Relaxed point defects in LaV3O9 (P21/m)

Each is one defect in a periodic cell, named by the atoms that it adds and removes. Nearby atoms may have rearranged, and its site needn't be the most stable one. Unless it was free, the lattice is the bulk crystal's, which may come from another functional.

Ti in place of one V atom (La6O54TiV17, charge +2, atomic moments summing to 0.9 μB), loosely relaxed in r2SCAN:
78
Lattice="0 -9.4881 0 -6.2634 0 7.3531 -8.659 0 -7.2817" pbc="T T T"
O -7.575 -9.253 -6.161
O -7.574 -4.976 -6.163
O -7.457 -2.371 -5.359
V -6.716 -4.073 -5.067
V -6.716 -0.669 -5.066
V -10.482 -7.116 -4.681
O -8.841 -7.116 -4.694
O -11.204 -8.62 -4.02
O -11.207 -5.613 -4.02
O -5.953 -8.633 -3.845
O -5.954 -5.6 -3.847
Ti -4.933 -7.115 -3.427
O -7.468 -3.849 -3.245
O -7.465 -0.895 -3.243
O -9.902 -2.369 -2.611
V -8.259 -2.372 -2.566
O -4.913 -2.372 -2.603
V -3.267 -2.372 -2.605
V -6.861 -8.911 -2.181
V -6.862 -5.319 -2.182
V -11.906 -8.81 -2.141
O -3.632 -8.315 -2.083
O -3.632 -5.917 -2.083
V -11.906 -5.421 -2.142
O -11.152 -7.116 -1.948
O -6.088 -7.115 -1.876
O -8.39 -8.479 -1.729
O -8.39 -5.751 -1.726
O -13.394 -8.465 -1.498
O -13.395 -5.764 -1.5
O -10.967 -4.658 -1.007
O -1.283 -4.731 -1.022
O -6.01 -4.615 -0.957
O -2.925 -2.371 -0.963
O -10.966 -0.084 -1.007
O -6.01 -0.124 -0.953
O -1.282 -0.018 -1.022
O -12.896 -2.375 -0.87
O -7.947 -2.374 -0.925
La -9.431 -7.117 -0.174
La -10.382 -2.372 -0.021
La -5.353 -2.37 0.012
La -0.434 -2.383 -0.013
La -14.717 -7.113 0.069
La -4.545 -7.118 0.104
O -6.956 -7.115 0.926
O -2.148 -7.115 0.931
O -3.981 -9.398 0.998
O -8.918 -9.347 1.014
O -8.917 -4.887 1.013
O -3.981 -4.836 0.997
O -1.613 -3.725 1.644
O -1.612 -1.024 1.643
O -11.482 -3.751 1.696
O -6.563 -3.709 1.658
O -11.482 -0.992 1.695
O -6.564 -1.035 1.66
O -10.894 -7.12 1.922
O -8.845 -2.372 1.931
O -3.869 -2.373 2.002
V -3.13 -4.06 2.204
V -8.086 -4.04 2.172
V -8.088 -0.705 2.174
V -3.128 -0.687 2.205
O -9.686 -7.112 2.527
V -6.693 -7.116 2.583
O -5.046 -7.118 2.642
O -7.452 -8.61 3.263
O -7.451 -5.622 3.264
O -8.792 -3.859 4.038
O -8.793 -0.885 4.038
O -3.873 -3.876 4.081
O -3.874 -0.868 4.082
O -6.25 -2.372 4.821
V -4.592 -2.372 4.77
V -8.261 -8.79 5.029
V -8.262 -5.444 5.028
O -7.54 -7.117 5.32

Ti in place of one V atom (La12O108TiV35, charge -1), relaxed in r2SCAN:
156
Lattice="6.2634 -9.4881 -7.3531 6.2634 9.4881 -7.3531 8.659 -9.4881 7.2817" pbc="T T T"
O 13.583 -2.336 -12.693
V 10.773 2.402 -12.122
O 10.047 0.891 -11.463
O 13.723 -3.841 -10.619
O 13.722 -0.84 -10.619
O 11.338 -2.341 -9.981
V 12.982 -2.339 -9.944
V 9.432 -5.409 -9.605
V 14.386 -5.397 -9.592
V 9.405 0.714 -9.576
V 9.409 4.086 -9.56
O 10.179 2.403 -9.391
O 7.932 -5.751 -9.019
O 12.899 -5.763 -8.987
O 17.83 -5.796 -9.032
O 7.92 1.074 -8.961
O 7.922 3.729 -8.95
O 10.341 -4.646 -8.45
O 15.28 -4.613 -8.434
O 10.309 -0.054 -8.422
O 13.308 -2.351 -8.298
O 8.327 -2.346 -8.297
La 11.63 -7.086 -7.368
La 16.599 -7.109 -7.385
La 11.626 2.371 -7.359
La 6.676 -6.924 -7.312
La 10.802 -2.378 -7.334
La 6.66 2.4 -7.332
O 14.148 -7.111 -6.464
O 19.124 -7.073 -6.49
O 17.135 -9.367 -6.355
O 9.188 -7.076 -6.45
O 7.107 -4.76 -6.432
O 9.177 2.412 -6.447
O 12.165 -9.38 -6.329
O 7.179 -9.336 -6.292
O 12.224 -4.842 -6.336
O 17.104 -4.836 -6.35
O 12.178 0.113 -6.319
O 7.16 0.209 -6.29
O 7.187 4.683 -6.302
O 9.566 -10.493 -5.782
O 14.55 -10.526 -5.788
O 19.522 -10.513 -5.816
O 9.687 -3.651 -5.831
O 14.579 -3.677 -5.764
O 14.566 -1.026 -5.781
O 9.563 -0.921 -5.784
O 12.291 -11.847 -5.363
O 17.264 -11.835 -5.392
O 7.304 -2.275 -5.354
O 12.322 -2.362 -5.336
V 13.064 -10.165 -5.176
V 18.038 -10.15 -5.204
V 8.083 -10.129 -5.157
Ti 8.129 -4.043 -5.181
V 13.089 -4.045 -5.168
V 13.076 -0.678 -5.17
V 8.061 -0.637 -5.174
V 8.09 5.47 -5.151
V 9.514 -7.098 -4.799
O 11.165 -7.11 -4.78
V 14.466 -7.113 -4.815
O 16.114 -7.117 -4.792
V 4.511 2.384 -4.779
V 9.492 2.407 -4.796
O 11.143 2.388 -4.77
O 6.155 -7.062 -4.721
O 6.158 2.411 -4.742
O 8.76 -8.586 -4.119
O 13.733 -8.616 -4.149
O 3.74 -5.601 -4.097
O 8.786 -5.632 -4.094
O 13.745 -5.608 -4.144
O 3.779 0.878 -4.116
O 8.738 0.934 -4.11
O 3.775 3.894 -4.135
O 8.761 3.91 -4.125
O 12.399 -13.364 -3.307
O 17.432 -13.326 -3.333
O 12.432 -10.357 -3.287
O 17.392 -10.326 -3.323
O 12.441 -3.871 -3.281
O 17.397 -3.845 -3.3
O 12.43 -0.858 -3.285
O 7.482 -0.837 -3.254
O 7.451 -3.84 -3.22
O 15.02 -11.872 -2.687
V 16.667 -11.839 -2.66
O 15.012 -2.351 -2.664
V 11.687 -11.857 -2.622
O 10.039 -11.836 -2.648
O 10.051 -2.361 -2.643
V 11.701 -2.365 -2.623
O 5.08 -2.332 -2.607
V 6.732 -2.336 -2.584
V 13.055 -14.932 -2.29
V 13.102 -8.804 -2.258
V 13.101 -5.429 -2.259
V 13.098 0.692 -2.255
V 8.121 -8.778 -2.231
V 8.114 -5.404 -2.23
V 3.134 0.715 -2.217
V 8.125 0.717 -2.233
O 13.869 -7.112 -2.08
O 3.928 2.391 -2.067
O 8.881 -7.103 -2.024
O 8.889 2.408 -2.043
O 11.613 -5.785 -1.65
O 6.629 -8.432 -1.623
O 11.616 -8.443 -1.638
O 6.635 -5.784 -1.613
O 11.613 1.046 -1.636
O 1.663 1.095 -1.593
O 6.639 1.073 -1.619
O 13.944 -14.135 -1.143
O 9.023 -9.569 -1.081
O 14.002 -9.597 -1.121
O 4.048 -4.613 -1.059
O 9.023 -4.636 -1.072
O 13.999 -4.64 -1.107
O 4.041 -0.06 -1.058
O 9.034 -0.063 -1.08
O 13.993 -0.115 -1.121
O 12.002 -11.872 -0.975
O 12.014 -2.364 -0.973
O 2.06 -2.341 -0.922
O 7.049 -2.328 -0.931
La 14.556 -11.957 -0.055
La 9.545 -11.838 -0.058
La 9.548 -2.356 -0.061
La 14.53 -2.357 -0.078
La 10.342 -7.113 -0.035
La 4.579 -2.327 -0.038
O 7.878 -7.114 0.886
O 12.859 -7.109 0.853
O 10.871 -9.383 0.991
O 5.891 -4.828 1.015
O 10.869 -4.819 0.987
O 13.242 -10.545 1.523
O 13.259 -3.674 1.526
O 13.221 -13.188 1.556
O 3.312 -3.66 1.587
O 8.279 -3.689 1.56
O 10.981 -11.846 1.983
V 11.771 -10.166 2.148
V 11.771 -4.03 2.135
V 11.734 -13.537 2.162
V 6.791 -4.046 2.168
V 8.2 -7.109 2.532
O 9.85 -7.103 2.552
O 7.473 -8.609 3.209
O 7.451 -5.608 3.188
O 11.129 -10.33 4.044
V 10.398 -11.83 4.711
O 7.59 -7.105 5.269

Zr in place of one V atom (La6O54V17Zr, charge -1), loosely relaxed in r2SCAN:
78
Lattice="0 -9.4881 0 -6.2634 0 7.3531 -8.659 0 -7.2817" pbc="T T T"
O -7.874 -4.715 -6.522
O -7.794 -9.116 -6.158
O -7.667 -2.199 -5.344
Zr -6.734 -4.043 -5.124
V -6.912 -0.567 -5.116
V -10.385 -7.085 -4.697
O -8.746 -6.934 -4.636
O -11.209 -5.62 -4.071
O -11.066 -8.628 -4.048
O -6.186 -8.54 -3.991
O -6.002 -5.656 -3.903
O -7.416 -0.874 -3.188
O -7.507 -3.88 -3.087
O -4.92 -2.452 -2.611
V -3.269 -2.452 -2.591
O -9.837 -2.294 -2.533
V -8.191 -2.345 -2.481
V -11.796 -8.752 -2.17
V -11.74 -5.393 -2.178
V -6.788 -8.829 -2.126
V -6.822 -5.465 -2.103
O -10.987 -7.084 -2.009
O -6.061 -7.15 -1.85
O -3.422 -5.895 -1.675
O -13.269 -8.36 -1.563
O -8.324 -5.863 -1.567
O -13.248 -5.728 -1.614
O -8.292 -8.515 -1.526
O -3.303 -8.548 -1.514
O -10.898 -9.471 -0.971
O -10.834 -4.614 -1.039
O -5.878 -0.154 -0.998
O -5.973 -4.679 -0.915
O -2.953 -2.46 -0.942
O -12.877 -2.328 -0.882
O -7.871 -2.335 -0.832
La -0.397 -2.551 -0.051
La -5.381 -2.419 0.02
La -9.568 -7.183 0.054
La -4.566 -7.152 0.072
La -14.523 -6.894 0.073
La -10.363 -2.263 0.07
O -2.038 -7.093 0.935
O -7.024 -7.208 0.975
O -11.999 -6.977 1.019
O -4.049 -4.83 1.034
O -8.994 -9.461 1.088
O -4.043 -9.37 1.085
O -8.888 -4.95 1.053
O -1.678 -1.065 1.541
O -1.673 -3.702 1.647
O -11.311 -3.581 1.555
O -11.671 -0.821 1.61
O -6.576 -3.737 1.707
O -6.59 -1.075 1.651
O -3.925 -2.357 2.032
O -8.827 -2.417 2.053
V -8.094 -4.114 2.232
V -3.176 -4.04 2.212
V -3.12 -0.673 2.212
V -8.09 -0.748 2.25
O -9.983 -7.22 2.64
V -6.717 -7.194 2.623
O -5.067 -7.155 2.65
V -11.633 -7.12 2.659
O -7.434 -8.699 3.296
O -7.467 -5.69 3.263
O -8.815 -3.957 4.089
O -3.72 -3.814 4.098
O -8.795 -0.934 4.122
O -3.8 -0.823 4.098
O -6.163 -2.44 4.701
V -4.518 -2.344 4.753
V -8.181 -5.547 5.103
V -8.097 -8.898 5.177
O -7.362 -7.184 5.34
O -7.331 -4.722 6.258
O -7.167 -0.23 6.26

Zr in place of one V atom (La6O54V17Zr, charge +1), loosely relaxed in r2SCAN:
78
Lattice="0 -9.4881 0 -6.2634 0 7.3531 -8.659 0 -7.2817" pbc="T T T"
O -7.665 -9.447 -6.232
O -9.955 -3.935 -5.442
O -7.868 -2.35 -5.147
V -6.929 -0.827 -4.994
O -8.637 -6.548 -4.938
Zr -7.798 -4.434 -4.937
V -10.279 -7.076 -4.815
O -10.781 -8.627 -4.068
O -11.19 -5.77 -4.103
O -6.251 -8.635 -4.032
O -6.296 -5.614 -3.949
O -7.47 -0.903 -3.075
O -7.629 -3.862 -2.912
O -4.9 -2.322 -2.46
V -3.25 -2.312 -2.5
O -9.935 -2.349 -2.352
V -8.281 -2.32 -2.305
V -11.586 -8.858 -2.156
V -11.752 -5.527 -2.208
V -6.785 -8.815 -2.113
O -10.913 -7.154 -1.954
V -6.772 -5.442 -2.025
O -6.008 -7.123 -1.927
O -13.256 -5.935 -1.712
O -13.127 -8.561 -1.649
O -3.34 -5.786 -1.561
O -8.263 -8.423 -1.51
O -3.278 -8.435 -1.534
O -8.237 -5.831 -1.382
O -10.908 -4.722 -1.026
O -12.762 -2.283 -0.985
O -5.832 -4.665 -0.896
O -2.863 -2.318 -0.871
O -10.787 -0.102 -0.912
O -5.867 -0.064 -0.931
O -7.954 -2.319 -0.671
La -0.268 -2.254 -0.189
La -14.432 -7.332 -0.112
La -4.595 -7.131 0.063
La -5.368 -2.341 0.076
La -9.594 -7.123 0.158
La -10.487 -2.567 0.161
O -13.859 -4.417 0.362
O -2.022 -7.21 0.87
O -12.113 -7.117 1.027
O -7.085 -7.075 0.979
O -3.984 -9.35 1.146
O -3.814 -4.815 1.054
O -12.554 -4.241 1.096
O -9.038 -9.327 1.163
O -9.233 -4.723 1.16
O -1.549 -1 1.415
O -6.716 -3.708 1.606
O -6.644 -1.031 1.664
O -11.704 -1.34 1.84
O -3.694 -2.382 2.009
O -8.944 -2.33 2.12
V -2.961 -4.034 2.217
V -2.953 -0.638 2.178
V -8.194 -4.01 2.271
V -8.131 -0.656 2.275
V -6.748 -7.051 2.618
O -5.098 -7.039 2.607
V -11.805 -7.11 2.685
O -10.157 -7.094 2.719
O -7.465 -8.574 3.265
O -7.542 -5.561 3.265
O -3.665 -3.928 4.03
O -3.532 -0.868 4.027
O -8.806 -3.817 4.162
O -8.739 -0.83 4.167
V -4.355 -2.357 4.643
O -5.995 -2.303 4.575
V -8.081 -8.741 5.133
V -8.144 -5.37 5.163
O -7.329 -7.055 5.291
O -7.055 -9.451 6.253
O -7.275 -4.535 6.297

Zr in place of one V atom (La6O54V17Zr, charge +3), loosely relaxed in r2SCAN:
78
Lattice="0 -9.4881 0 -6.2634 0 7.3531 -8.659 0 -7.2817" pbc="T T T"
O -7.593 -0.095 -6.328
O -7.473 -3.505 -5.918
O -7.805 -2.443 -4.951
V -6.792 -0.709 -5.031
O -8.72 -7.053 -4.782
V -10.386 -7.019 -4.738
Zr -5.936 -3.734 -4.553
O -6.052 -8.765 -4.096
O -11.145 -8.52 -4.087
O -11.145 -5.539 -4.056
O -5.914 -5.691 -3.909
O -7.542 -0.909 -3.286
O -7.398 -4.021 -3.051
O -4.875 -2.73 -3.032
O -9.906 -2.446 -2.661
V -3.228 -2.364 -2.675
V -8.264 -2.476 -2.634
V -6.739 -8.963 -2.157
V -11.808 -8.716 -2.219
V -6.844 -5.606 -2.071
V -11.848 -5.341 -2.134
O -11.06 -7.058 -1.998
O -6.042 -7.278 -1.922
O -13.322 -8.416 -1.661
O -3.341 -8.329 -1.603
O -3.267 -5.653 -1.554
O -8.334 -5.951 -1.474
O -8.191 -8.717 -1.424
O -13.242 -5.718 -1.328
O -5.78 -0.416 -1.198
O -10.888 -4.505 -1.088
O -10.911 -9.46 -0.987
O -7.965 -2.376 -0.98
O -3.118 -2.324 -1.022
O -5.955 -4.832 -0.896
O -12.812 -2.272 -0.939
La -10.34 -2.225 -0.159
La -0.44 -2.282 -0.099
La -9.631 -7.392 -0.024
La -14.573 -7.276 0.036
La -4.562 -6.986 0.101
La -5.405 -2.513 0.083
O -7.137 -7.136 0.947
O -2.08 -7.043 0.902
O -12.099 -7.142 1.015
O -4.109 -4.704 1.048
O -4.139 -9.29 1.085
O -9.394 -4.757 1.09
O -9.161 -0.111 1.084
O -1.703 -3.614 1.547
O -1.713 -0.948 1.49
O -10.636 -4.283 1.626
O -6.812 -3.878 1.58
O -6.707 -1.126 1.584
O -11.748 -1.681 1.829
O -3.956 -2.303 2.045
V -3.155 -3.989 2.218
O -8.917 -2.413 2.236
V -3.173 -0.596 2.173
V -8.221 -4.069 2.336
V -8.133 -0.687 2.264
O -9.999 -7.259 2.513
V -11.637 -7.189 2.621
V -6.824 -7.105 2.585
O -5.187 -6.98 2.641
O -7.479 -8.664 3.246
O -7.707 -5.651 3.255
O -3.897 -3.866 4.085
O -3.713 -0.81 4.065
O -8.846 -0.813 4.154
O -8.445 -3.727 4.253
V -4.522 -2.289 4.71
O -6.174 -2.21 4.743
V -8.14 -8.737 5.153
V -8.015 -5.389 5.238
O -7.311 -7.084 5.285
O -7.221 -9.446 6.354
O -7.084 -4.672 6.42

Zr in place of one V atom (La6O54V17Zr, atomic moments summing to 0.8 μB), loosely relaxed in r2SCAN:
78
Lattice="0 -9.4881 0 -6.2634 0 7.3531 -8.659 0 -7.2817" pbc="T T T"
O -7.845 -4.822 -6.542
O -7.72 -9.228 -6.207
O -7.668 -2.269 -5.339
Zr -6.765 -4.103 -5.158
V -6.871 -0.646 -5.108
V -10.403 -7.044 -4.69
O -8.754 -6.947 -4.678
O -11.074 -8.58 -4.027
O -6.178 -8.598 -4.016
O -11.201 -5.58 -4.024
O -5.995 -5.67 -3.94
O -7.397 -0.915 -3.207
O -7.518 -3.928 -3.129
O -4.924 -2.485 -2.646
V -3.273 -2.45 -2.596
V -8.175 -2.385 -2.518
O -9.824 -2.288 -2.545
V -11.817 -8.696 -2.177
V -6.783 -8.859 -2.138
V -6.821 -5.497 -2.123
V -11.763 -5.331 -2.115
O -11.026 -7.021 -1.968
O -6.059 -7.177 -1.885
O -3.418 -5.868 -1.659
O -13.311 -8.317 -1.614
O -8.325 -5.883 -1.576
O -8.293 -8.552 -1.548
O -3.33 -8.525 -1.537
O -13.249 -5.644 -1.472
O -10.933 -9.41 -0.958
O -10.856 -4.53 -0.972
O -5.883 -0.181 -1.003
O -5.967 -4.711 -0.938
O -7.85 -2.363 -0.87
O -2.969 -2.439 -0.942
O -12.895 -2.278 -0.871
La -0.446 -2.459 -0.066
La -5.374 -2.446 0.025
La -10.279 -2.131 -0.018
La -9.543 -7.219 0.064
La -14.576 -7.063 0.069
La -4.58 -7.125 0.073
O -2.075 -7.079 0.946
O -7.022 -7.214 0.978
O -11.988 -7.049 1.017
O -4.044 -9.346 1.101
O -8.89 -4.989 1.067
O -4.04 -4.796 1.056
O -8.999 -0.015 1.058
O -11.332 -3.738 1.328
O -1.667 -1.023 1.566
O -6.586 -3.746 1.683
O -1.647 -3.695 1.651
O -6.601 -1.102 1.664
O -11.622 -0.981 1.666
O -8.862 -2.434 2.038
O -3.908 -2.336 2.055
V -8.094 -4.133 2.227
V -3.155 -4.016 2.23
V -3.123 -0.646 2.227
V -8.098 -0.766 2.252
O -9.975 -7.258 2.64
V -6.722 -7.192 2.63
V -11.626 -7.164 2.654
O -5.074 -7.14 2.663
O -7.449 -8.704 3.286
O -7.467 -5.684 3.271
O -8.809 -3.945 4.085
O -3.737 -3.795 4.129
O -8.806 -0.931 4.118
O -3.793 -0.787 4.111
O -6.176 -2.386 4.712
V -4.53 -2.303 4.765
V -8.18 -5.512 5.116
V -8.123 -8.876 5.164
O -7.377 -7.172 5.335
O -7.332 -4.681 6.265
O -7.188 -0.17 6.284

Zr in place of one V atom (La6O54V17Zr, charge +2, atomic moments summing to 0.8 μB), loosely relaxed in r2SCAN:
78
Lattice="0 -9.4881 0 -6.2634 0 7.3531 -8.659 0 -7.2817" pbc="T T T"
O -7.622 -0.052 -6.315
O -9.962 -3.929 -5.445
O -7.812 -2.415 -5.172
O -8.666 -6.514 -4.989
V -6.894 -0.861 -5.028
Zr -7.876 -4.458 -4.884
V -10.328 -7.034 -4.813
O -10.794 -8.575 -4.054
O -6.306 -8.642 -4.092
O -11.208 -5.73 -4.067
O -6.324 -5.601 -3.98
O -7.414 -0.944 -3.118
O -7.729 -3.929 -2.919
O -4.891 -2.393 -2.46
V -3.243 -2.349 -2.499
O -9.906 -2.251 -2.38
V -8.258 -2.319 -2.342
V -11.614 -8.793 -2.168
V -6.776 -8.845 -2.142
V -11.778 -5.464 -2.15
O -6.002 -7.15 -1.972
V -6.785 -5.491 -2.032
O -10.945 -7.103 -1.92
O -13.182 -8.512 -1.738
O -3.338 -8.411 -1.599
O -13.269 -5.871 -1.587
O -8.257 -8.476 -1.537
O -3.293 -5.755 -1.497
O -8.239 -5.896 -1.372
O -10.926 -4.624 -1.009
O -12.756 -2.22 -0.966
O -5.862 -0.099 -0.964
O -5.845 -4.708 -0.911
O -2.856 -2.325 -0.866
O -10.848 -0.034 -0.894
O -7.923 -2.317 -0.708
La -0.329 -2.178 -0.204
La -14.49 -7.433 -0.115
La -4.613 -7.12 0.06
La -10.369 -2.386 0.13
La -5.352 -2.378 0.079
La -9.578 -7.192 0.167
O -13.63 -4.366 0.35
O -2.093 -7.181 0.882
O -12.152 -7.076 1.007
O -7.076 -7.101 0.989
O -9.032 -9.443 1.114
O -3.946 -9.347 1.133
O -3.859 -4.785 1.102
O -12.513 -4.135 1.086
O -9.216 -4.773 1.177
O -1.503 -0.989 1.491
O -6.707 -3.747 1.589
O -6.612 -1.058 1.688
O -11.647 -1.356 1.874
O -3.676 -2.364 2.016
O -8.909 -2.365 2.137
V -2.983 -4.015 2.248
V -2.945 -0.625 2.195
V -8.176 -4.062 2.274
V -8.108 -0.698 2.28
V -6.737 -7.081 2.629
O -5.087 -7.074 2.619
V -11.837 -7.114 2.661
O -10.189 -7.14 2.693
O -7.499 -8.595 3.257
O -7.52 -5.592 3.283
O -3.532 -0.833 4.029
O -3.695 -3.889 4.059
O -8.758 -3.839 4.182
O -8.757 -0.854 4.166
O -6.011 -2.25 4.62
V -4.366 -2.305 4.67
V -8.137 -8.745 5.109
V -8.103 -5.364 5.198
O -7.343 -7.083 5.291
O -7.134 -9.458 6.273
O -7.184 -4.564 6.327

P in place of one O atom (La6O53PV18, charge -1), loosely relaxed in r2SCAN:
78
Lattice="0 -9.4881 0 -6.2634 0 7.3531 -8.659 0 -7.2817" pbc="T T T"
O -7.688 -9.404 -6.214
O -7.684 -4.831 -6.21
O -7.554 -2.372 -5.241
V -6.756 -4.054 -5.08
V -6.76 -0.689 -5.08
V -10.543 -7.115 -4.701
P -8.524 -7.111 -4.272
O -11.293 -8.657 -4.029
O -5.98 -8.697 -4.034
O -11.302 -5.575 -4.03
O -5.975 -5.532 -4.034
O -7.47 -3.898 -3.207
O -7.47 -0.846 -3.207
O -9.836 -2.368 -2.589
V -8.188 -2.372 -2.566
O -4.864 -2.372 -2.604
V -3.216 -2.372 -2.559
V -11.831 -8.807 -2.165
V -6.804 -8.794 -2.17
V -11.829 -5.421 -2.164
V -6.804 -5.438 -2.17
O -11.071 -7.115 -1.979
O -6.02 -7.116 -1.983
O -3.31 -8.44 -1.611
O -3.309 -5.79 -1.612
O -13.318 -8.457 -1.549
O -13.315 -5.769 -1.546
O -8.252 -8.484 -1.439
O -8.25 -5.746 -1.436
O -5.858 -4.627 -1.074
O -5.862 -0.12 -1.073
O -10.895 -4.634 -1.031
O -10.9 -0.105 -1.028
O -7.876 -2.375 -0.914
O -2.912 -2.373 -0.907
O -12.902 -2.37 -0.805
La -9.591 -7.116 0.044
La -4.53 -7.113 0.032
La -10.34 -2.367 -0.02
La -5.362 -2.374 -0.003
La -0.409 -2.37 0.05
La -14.575 -7.115 0.086
O -7.03 -7.114 0.938
O -2.009 -7.115 0.87
O -4.089 -9.41 1.033
O -12.005 -7.113 0.984
O -4.088 -4.815 1.03
O -9.045 -9.394 1.084
O -9.046 -4.842 1.087
O -11.563 -3.676 1.602
O -6.655 -3.701 1.592
O -1.696 -3.71 1.623
O -11.565 -1.065 1.605
O -6.655 -1.046 1.594
O -1.698 -1.033 1.62
O -8.897 -2.372 2.046
O -3.957 -2.371 2.024
V -8.133 -4.058 2.225
V -3.195 -4.06 2.221
V -8.133 -0.687 2.225
V -3.196 -0.682 2.221
V -11.672 -7.115 2.634
O -10.019 -7.119 2.605
V -6.725 -7.116 2.584
O -5.076 -7.116 2.607
O -7.455 -8.627 3.245
O -7.455 -5.604 3.247
O -8.749 -3.87 4.121
O -3.863 -3.829 4.123
O -8.751 -0.872 4.121
O -3.868 -0.908 4.121
O -6.253 -2.371 4.831
V -4.597 -2.37 4.834
V -8.085 -8.804 5.141
V -8.084 -5.427 5.142
O -7.328 -7.116 5.287
O -7.196 -4.664 6.318
O -7.197 -0.081 6.316

P in place of one O atom (La6O53PV18, charge +1, atomic moments summing to 2.1 μB), loosely relaxed in r2SCAN:
78
Lattice="0 -9.4881 0 -6.2634 0 7.3531 -8.659 0 -7.2817" pbc="T T T"
O -7.703 -5.012 -6.222
O -7.722 -0.042 -6.21
O -7.539 -2.5 -5.304
V -6.838 -4.207 -5.068
V -6.792 -0.841 -5.095
V -10.442 -7.073 -4.759
O -8.801 -7.251 -4.678
V -5.516 -7.28 -4.634
O -11.352 -8.475 -4.098
O -11.128 -5.571 -4.057
O -6.069 -8.86 -3.977
O -6.291 -5.803 -4.002
O -7.446 -3.974 -3.194
O -7.64 -0.966 -3.226
O -4.843 -2.362 -2.601
O -9.882 -2.64 -2.491
V -8.24 -2.523 -2.519
V -3.195 -2.256 -2.545
V -6.766 -9.069 -2.154
V -11.709 -8.8 -2.235
V -11.846 -5.484 -2.198
V -6.904 -5.599 -2.137
O -6.226 -7.264 -1.914
O -10.967 -7.062 -1.931
O -13.34 -5.932 -1.694
O -3.366 -8.33 -1.64
O -8.448 -5.859 -1.619
O -3.328 -5.642 -1.599
O -13.106 -8.622 -1.401
O -10.197 -0.117 -1.307
O -5.992 -4.814 -0.966
O -5.858 -0.29 -1.005
O -11.071 -4.691 -0.906
O -7.867 -2.465 -0.877
O -2.899 -2.272 -0.893
P -8.827 -9.028 -0.782
O -12.782 -2.366 -0.81
La -4.606 -6.981 0.011
La -5.316 -2.581 -0.006
La -0.394 -2.233 -0.022
La -14.554 -7.249 0.06
La -10.335 -2.563 0.09
La -9.862 -6.472 0.247
O -8.806 -0.018 0.695
O -7.207 -7.004 0.874
O -2.068 -7.035 0.873
O -4.054 -9.298 1.029
O -3.992 -4.724 0.999
O -8.942 -4.519 0.983
O -12.137 -7.229 1.076
O -11.567 -1.11 1.579
O -1.668 -0.92 1.615
O -11.559 -3.942 1.742
O -1.609 -3.612 1.651
O -6.523 -3.623 1.813
O -6.448 -1.002 1.778
O -3.896 -2.334 1.982
O -8.837 -2.258 2.082
V -3.108 -3.986 2.214
V -3.189 -0.63 2.176
V -8.068 -3.871 2.295
V -7.932 -0.605 2.288
V -6.82 -6.973 2.5
O -5.162 -6.95 2.485
O -10.135 -7.092 2.677
O -7.522 -8.437 3.238
O -7.597 -5.537 3.239
O -3.826 -3.88 4.091
O -3.61 -0.966 4.103
O -8.685 -0.771 4.136
O -8.664 -3.72 4.162
V -4.456 -2.361 4.824
O -6.107 -2.231 4.813
V -8.125 -8.673 5.143
V -8.083 -5.322 5.174
O -7.341 -7.011 5.344
O -7.208 -9.41 6.335
O -7.184 -4.528 6.318

P in place of one O atom (La6O53PV18, charge +3), loosely relaxed in r2SCAN:
78
Lattice="0 -9.4881 0 -6.2634 0 7.3531 -8.659 0 -7.2817" pbc="T T T"
O -7.672 -4.725 -6.421
O -7.635 -9.215 -6.134
O -7.492 -2.234 -5.512
V -6.894 -3.885 -5.229
V -6.688 -0.558 -5.077
O -9.972 -3.931 -4.839
V -10.381 -7.283 -4.705
O -8.742 -7.122 -4.676
O -11.041 -8.819 -4.006
O -6.037 -8.426 -4.011
O -6.36 -5.407 -3.964
O -11.237 -5.911 -3.943
P -8.89 -3.672 -3.68
O -7.352 -0.813 -3.257
O -9.472 -2.477 -2.897
O -8.752 -4.891 -2.627
V -3.196 -2.378 -2.572
O -4.837 -2.263 -2.603
V -6.994 -5.363 -2.276
V -6.778 -8.81 -2.222
V -11.629 -9.098 -2.136
V -11.783 -5.765 -2.088
V -8.635 -0.939 -1.937
O -10.938 -7.379 -1.837
O -6.493 -6.938 -1.777
O -3.278 -8.518 -1.565
O -13.314 -6.129 -1.634
O -3.427 -5.838 -1.591
O -8.45 -8.607 -1.543
O -12.991 -8.871 -1.292
O -6.245 -4.289 -1.307
O -10.47 -0.603 -1.31
O -5.75 -9.382 -1.048
O -10.984 -4.903 -0.899
O -12.846 -2.513 -0.892
O -2.905 -2.394 -0.909
O -8.044 -1.856 -0.696
La -0.402 -2.414 -0.147
La -5.367 -2.178 -0.068
La -4.562 -7.323 0.067
La -14.563 -7.202 0.067
La -9.534 -7.102 0.246
La -10.367 -2.71 0.218
O -2.058 -7.278 0.938
O -7.053 -7.1 0.98
O -11.994 -7.01 1.015
O -8.84 -4.766 0.952
O -3.973 -0.126 1.06
O -9.045 -9.275 1.23
O -3.786 -5.031 1.162
O -6.493 -3.657 1.626
O -1.543 -1.184 1.59
O -11.506 -0.931 1.583
O -6.598 -0.932 1.601
O -11.501 -3.761 1.88
O -3.708 -2.59 2.009
O -8.788 -2.383 2.082
V -7.978 -4.047 2.223
V -3.022 -0.838 2.22
V -8.081 -0.655 2.27
V -3.145 -4.226 2.421
O -5.031 -7.216 2.572
V -6.682 -7.109 2.622
V -11.719 -6.891 2.658
O -10.074 -6.831 2.706
O -7.44 -8.586 3.301
O -7.377 -5.58 3.282
O -3.868 -4.113 4.14
O -8.776 -3.91 4.108
O -3.732 -1.066 4.058
O -8.626 -0.906 4.158
O -6.168 -2.457 4.736
V -4.523 -2.529 4.758
V -8.043 -8.817 5.175
V -8.197 -5.441 5.176
O -7.364 -7.105 5.352
O -7.076 -0.048 6.339
O -7.359 -4.673 6.397
